Relaxed structures: I4/mmm In(001) on P-3m1 SrMg2As2(10-11)

13 cells of In(001) on 4 of SrMg2As2(10-11), with [130] along [01-1-1]; the film is strained by +4.2% and −1.2% in the plane and −3.0% along its normal. The learned potential PET-MAD placed the film on the substrate, for up to three pairs of terminations. DFT then relaxed up to 6 Å on each side of the interface, with the rest of the substrate held and the rest of the film rigid, and the same atoms of each slab alone.

The interface (As48In65Mg48Sr24), relaxed in r2SCAN+rVV10:
185
Lattice="-6.603 8.3142 0 -11.0049 -8.3142 0 0 0 43.2" pbc="T T F"
Mg -13.208 -4.022 6.556
Mg -8.806 -4.022 6.556
Mg -11.007 4.292 6.556
Mg -6.605 4.292 6.556
As -15.408 -2.72 6.968
As -11.006 -2.72 6.968
As -6.604 -2.72 6.968
As -8.805 5.594 6.968
Sr -13.208 -0.382 7.234
Sr -8.806 -0.382 7.234
Sr -4.404 -0.382 7.234
Sr -6.605 7.932 7.234
As -8.806 -6.454 7.467
As -11.007 1.861 7.467
As -6.605 1.861 7.467
As -2.203 1.861 7.467
Mg -11.006 -5.213 8.306
Mg -13.207 3.101 8.306
Mg -8.805 3.102 8.306
Mg -4.403 3.102 8.306
Mg -15.408 -2.304 9.613
Mg -11.006 -2.304 9.613
Mg -6.604 -2.304 9.613
Mg -8.805 6.01 9.613
As -13.208 -0.984 10.361
As -8.806 -0.984 10.361
As -4.404 -0.984 10.361
As -6.605 7.33 10.361
Sr -15.409 1.328 10.634
Sr -11.007 1.328 10.634
Sr -6.605 1.328 10.634
Sr -2.203 1.328 10.634
As -11.006 -4.689 10.903
As -6.604 -4.689 10.903
As -8.805 3.625 10.903
As -4.403 3.625 10.903
Mg -13.206 -3.387 11.625
Mg -8.804 -3.387 11.625
Mg -11.005 4.927 11.625
Mg -6.603 4.927 11.625
Mg -13.206 -0.535 13.013
Mg -8.804 -0.535 13.013
Mg -4.402 -0.535 13.013
Mg -6.603 7.78 13.013
As -15.407 0.765 13.772
As -11.005 0.765 13.772
As -6.603 0.765 13.772
As -2.201 0.765 13.772
Sr -11.005 -5.244 14.012
Sr -13.206 3.07 14.012
Sr -8.804 3.07 14.012
Sr -4.402 3.07 14.012
As -13.206 -2.939 14.253
As -8.804 -2.938 14.253
As -4.402 -2.939 14.253
As -6.603 5.376 14.253
Mg -15.407 -1.639 15.012
Mg -11.005 -1.639 15.012
Mg -6.603 -1.639 15.012
Mg -2.201 -1.639 15.012
Mg -15.407 1.213 16.401
Mg -11.005 1.213 16.401
Mg -6.603 1.213 16.401
Mg -2.201 1.213 16.401
As -11.005 -5.801 17.16
As -13.206 2.513 17.16
As -8.804 2.513 17.16
As -4.402 2.513 17.16
Sr -13.206 -3.496 17.4
Sr -8.804 -3.496 17.4
Sr -11.005 4.818 17.4
Sr -6.603 4.818 17.4
As -15.407 -1.19 17.641
As -11.005 -1.19 17.641
As -6.603 -1.191 17.641
As -2.201 -1.19 17.641
Mg -11.005 -8.205 18.4
Mg -13.206 0.109 18.4
Mg -8.804 0.109 18.4
Mg -4.402 0.109 18.4
Mg -11.005 -5.353 19.788
Mg -13.206 2.961 19.788
Mg -8.804 2.961 19.788
Mg -4.402 2.961 19.788
As -8.806 -4.052 20.518
As -11.004 4.26 20.536
As -6.601 4.263 20.525
As -13.206 -4.06 20.57
Sr -11.003 -1.752 20.781
Sr -6.608 -1.757 20.773
Sr -15.4 -1.735 20.773
Sr -8.803 6.575 20.767
As -11.01 -7.762 21.034
As -13.204 0.545 21.04
As -8.802 0.55 21.017
As -4.403 0.538 21.042
Mg -6.595 1.844 21.735
Mg -8.802 -6.463 21.785
Mg -11.009 1.841 21.752
Mg -2.213 1.837 21.79
Mg -8.813 -3.645 23.15
Mg -6.601 4.732 23.136
Mg -13.198 -3.602 23.205
Mg -10.996 4.721 23.153
As -15.409 -2.285 23.888
As -10.982 -2.315 23.933
As -6.612 -2.326 23.911
As -8.793 6.027 23.9
Sr -8.777 0.019 24.12
Sr -10.999 -8.278 24.187
Sr -13.193 0.002 24.255
Sr -4.434 -0.026 24.268
As -6.584 2.336 24.349
As -8.802 -6.015 24.399
As -10.986 2.313 24.375
As -2.235 2.318 24.445
Mg -6.595 -4.758 25.146
Mg -8.809 3.648 25.184
Mg -10.972 -4.756 25.308
Mg -4.438 3.662 25.275
In -7.244 -2.044 26.709
In -10.36 -1.93 26.675
In -15.489 -1.735 26.664
In -8.53 6.36 26.762
In -10.312 1.233 27.128
In -7.274 1.765 27.149
In -2.279 1.082 27.167
In -10.213 -7.329 27.542
In -13.17 -3.721 27.453
In -10.875 4.587 27.668
In -12.974 -0.323 27.831
In -5.041 -0.269 27.794
In -6.261 4.524 27.893
In -7.337 -4.944 28.025
In -10.175 -4.254 28.72
In -4.755 2.362 29.473
In -6.713 7.064 29.581
In -12.552 -5.789 29.819
In -6.409 -2.697 29.849
In -10.616 -1.256 29.829
In -7.662 0.26 29.828
In -11.644 2.124 29.782
In -8.584 3.619 29.784
In -3.341 -1.541 29.929
In -14.896 0.995 29.907
In -13.821 -2.356 30.03
In -10.409 -6.469 32.078
In -7.361 -5.19 32.078
In -11.594 -3.271 32.078
In -8.547 -1.992 32.078
In -15.827 -1.353 32.078
In -5.499 -0.713 32.078
In -12.779 -0.073 32.078
In -2.451 0.566 32.078
In -9.732 1.206 32.078
In -6.684 2.485 32.078
In -3.637 3.764 32.078
In -10.917 4.403 32.078
In -7.869 5.683 32.078
In -12.524 -5.517 34.368
In -9.477 -4.238 34.368
In -6.429 -2.958 34.368
In -13.709 -2.319 34.368
In -3.382 -1.679 34.368
In -10.662 -1.04 34.368
In -7.614 0.239 34.368
In -14.894 0.879 34.368
In -4.567 1.518 34.368
In -11.847 2.158 34.368
In -8.799 3.437 34.368
In -5.752 4.716 34.368
In -6.937 7.914 34.368
In -10.407 -6.47 36.685
In -7.359 -5.191 36.685
In -11.592 -3.272 36.685
In -8.545 -1.993 36.685
In -15.825 -1.354 36.685
In -5.497 -0.714 36.685
In -12.777 -0.074 36.685
In -2.45 0.565 36.685
In -9.73 1.205 36.685
In -6.682 2.484 36.685
In -3.635 3.763 36.685
In -10.915 4.402 36.685
In -7.867 5.682 36.685

The strained slab of I4/mmm In(001) alone (In65), relaxed in r2SCAN+rVV10:
65
Lattice="-6.603 8.3142 0 -11.0049 -8.3142 0 0 0 22.4" pbc="T T F"
In -10.38 -6.51 6.594
In -7.332 -5.231 6.594
In -11.565 -3.312 6.594
In -8.518 -2.033 6.594
In -15.798 -1.393 6.594
In -5.47 -0.754 6.594
In -12.75 -0.114 6.594
In -2.422 0.525 6.594
In -9.703 1.165 6.594
In -6.655 2.444 6.594
In -3.608 3.723 6.594
In -10.888 4.363 6.594
In -7.84 5.642 6.594
In -12.497 -5.554 8.91
In -9.449 -4.275 8.91
In -6.402 -2.996 8.91
In -13.682 -2.356 8.91
In -3.354 -1.717 8.91
In -10.634 -1.077 8.91
In -7.587 0.202 8.91
In -14.867 0.842 8.91
In -4.539 1.481 8.91
In -11.819 2.121 8.91
In -8.772 3.4 8.91
In -5.724 4.679 8.91
In -6.909 7.877 8.91
In -10.381 -6.511 11.199
In -7.333 -5.232 11.199
In -11.566 -3.313 11.199
In -8.518 -2.034 11.199
In -15.798 -1.395 11.199
In -5.471 -0.755 11.199
In -12.751 -0.116 11.199
In -2.423 0.524 11.199
In -9.703 1.164 11.199
In -6.656 2.443 11.199
In -3.608 3.722 11.199
In -10.889 4.361 11.199
In -7.841 5.641 11.199
In -12.496 -5.559 13.489
In -9.448 -4.28 13.489
In -6.401 -3.001 13.489
In -13.681 -2.361 13.489
In -3.353 -1.721 13.489
In -10.633 -1.082 13.489
In -7.586 0.197 13.489
In -14.866 0.837 13.489
In -4.538 1.476 13.489
In -11.819 2.116 13.489
In -8.771 3.395 13.489
In -5.724 4.674 13.489
In -6.909 7.872 13.489
In -10.379 -6.512 15.806
In -7.331 -5.233 15.806
In -11.564 -3.314 15.806
In -8.516 -2.035 15.806
In -15.796 -1.395 15.806
In -5.469 -0.756 15.806
In -12.749 -0.116 15.806
In -2.421 0.523 15.806
In -9.701 1.163 15.806
In -6.654 2.442 15.806
In -3.606 3.721 15.806
In -10.886 4.361 15.806
In -7.839 5.64 15.806
